Relaxed structures: HfSi on GaP(001)

The contact is strained to fit the semiconductor's face, in one or more orientations, and the learned potential PET-MAD chose the terminations. DFT then relaxed each cell, with the semiconductor's middle held.

A periodic cell with two interfaces (Ga32Hf31P38Si24), relaxed in r2SCAN:
125
Lattice="3.8537 3.8537 0 -7.7075 7.7075 0 -2.7717 3.694 39.9754" pbc="T T T"
P 0 1.927 0.681
P -3.854 5.781 0.681
P 0 5.781 0.681
P -3.854 9.634 0.681
Ga -1.927 5.781 2.044
Ga 1.927 5.781 2.044
Ga -5.781 9.634 2.044
Ga -1.927 9.634 2.044
P -1.927 3.854 3.406
P 1.927 3.854 3.406
P -5.781 7.707 3.406
P -1.927 7.708 3.406
Ga 0 3.854 4.769
Ga -3.854 7.707 4.769
Ga 0 7.708 4.769
Ga -3.854 11.561 4.769
P 0.025 1.94 6.117
P -3.841 5.793 6.143
P -0.053 5.772 6.12
P -3.833 9.615 6.144
Ga 1.904 5.71 7.389
Ga -5.757 9.65 7.521
Ga -1.896 9.66 7.518
Ga -1.951 5.819 7.559
P -2.012 3.747 8.777
P 2.124 3.898 8.864
P -5.942 7.718 8.893
P -1.83 7.768 8.975
Ga 0.036 3.756 9.837
Ga -3.935 7.858 10.04
Ga 0.117 7.257 10.382
Hf -3.788 11.719 11.019
P -5.491 9.81 11.356
P -0.25 5.223 11.508
Ga -3.776 6.472 11.989
P -0.914 1.777 12.667
P -3.474 4.235 12.654
P -6.12 6.745 12.705
Hf 1.103 3.74 13.243
Hf -4.167 8.839 13.363
Hf -1.497 6.238 13.486
Hf -2.089 3.087 14.547
Hf -4.739 5.606 14.572
Hf -7.28 8.204 14.55
Si -0.099 5.056 15.327
Si -5.284 10.224 15.318
Si -2.731 7.657 15.383
Si 0.124 2.737 16.002
Si -2.454 5.32 16.012
Si -5.042 7.875 16.012
Hf -0.48 7.283 16.89
Hf -3.062 9.866 16.902
Hf -5.606 12.428 16.892
Hf -1.101 4.082 17.96
Hf -3.689 6.655 17.981
Hf -6.25 9.228 17.972
Si 0.748 5.942 18.845
Si -1.826 8.512 18.848
Si -4.396 11.087 18.856
Si -3.334 4.428 19.454
Si -5.91 7 19.461
Si -8.474 9.572 19.458
Hf -1.472 6.29 20.34
Hf -4.046 8.86 20.341
Hf -6.615 11.432 20.342
Hf -2.117 3.081 21.422
Hf -4.69 5.645 21.422
Hf -7.258 8.221 21.424
Si -0.121 5.074 22.307
Si -2.694 7.638 22.301
Si -5.266 10.212 22.3
Si -2.468 5.298 22.916
Si -5.037 7.871 22.908
Si -7.607 10.44 22.913
Hf -0.473 7.296 23.792
Hf -3.041 9.87 23.77
Hf -5.604 12.431 23.788
Hf -1.107 4.078 24.879
Hf -3.697 6.651 24.875
Hf -6.259 9.217 24.875
Si 0.77 5.958 25.762
Si -1.848 8.525 25.76
Si -4.389 11.062 25.777
Si -3.353 4.407 26.352
Si -5.905 7.03 26.372
Si -8.472 9.558 26.392
Hf -6.626 11.411 27.226
Hf -1.485 6.285 27.251
Hf -4.075 8.805 27.333
Hf -2.057 3.126 28.31
Hf -4.722 5.63 28.259
Hf -7.342 8.164 28.338
P 0.097 5.197 29.093
P -5.679 9.96 29.13
P -2.772 7.464 29.175
P -2.802 5.079 29.886
P -2.738 10.122 29.896
Ga -8.534 9.47 30.747
Ga -0.878 5.495 31.215
Ga -4.704 5.611 31.223
Ga -4.636 9.599 31.207
P -0.86 7.49 32.481
P -4.686 7.596 32.466
P -8.509 11.255 32.464
P -4.734 11.541 32.471
Ga -2.741 3.674 33.829
Ga -6.652 7.57 33.83
Ga -2.774 7.545 33.865
Ga -6.623 11.401 33.859
P -2.772 5.621 35.207
P -6.625 9.475 35.207
P -2.772 9.475 35.207
P -6.625 13.328 35.207
Ga -4.699 5.621 36.569
Ga -0.845 5.621 36.569
Ga -8.552 9.475 36.569
Ga -4.699 9.475 36.569
P -4.699 7.548 37.932
P -0.845 7.548 37.932
P -8.552 11.402 37.932
P -4.699 11.402 37.932
Ga -2.772 3.694 39.294
Ga -6.625 7.548 39.294
Ga -2.772 7.548 39.294
Ga -6.625 11.402 39.294
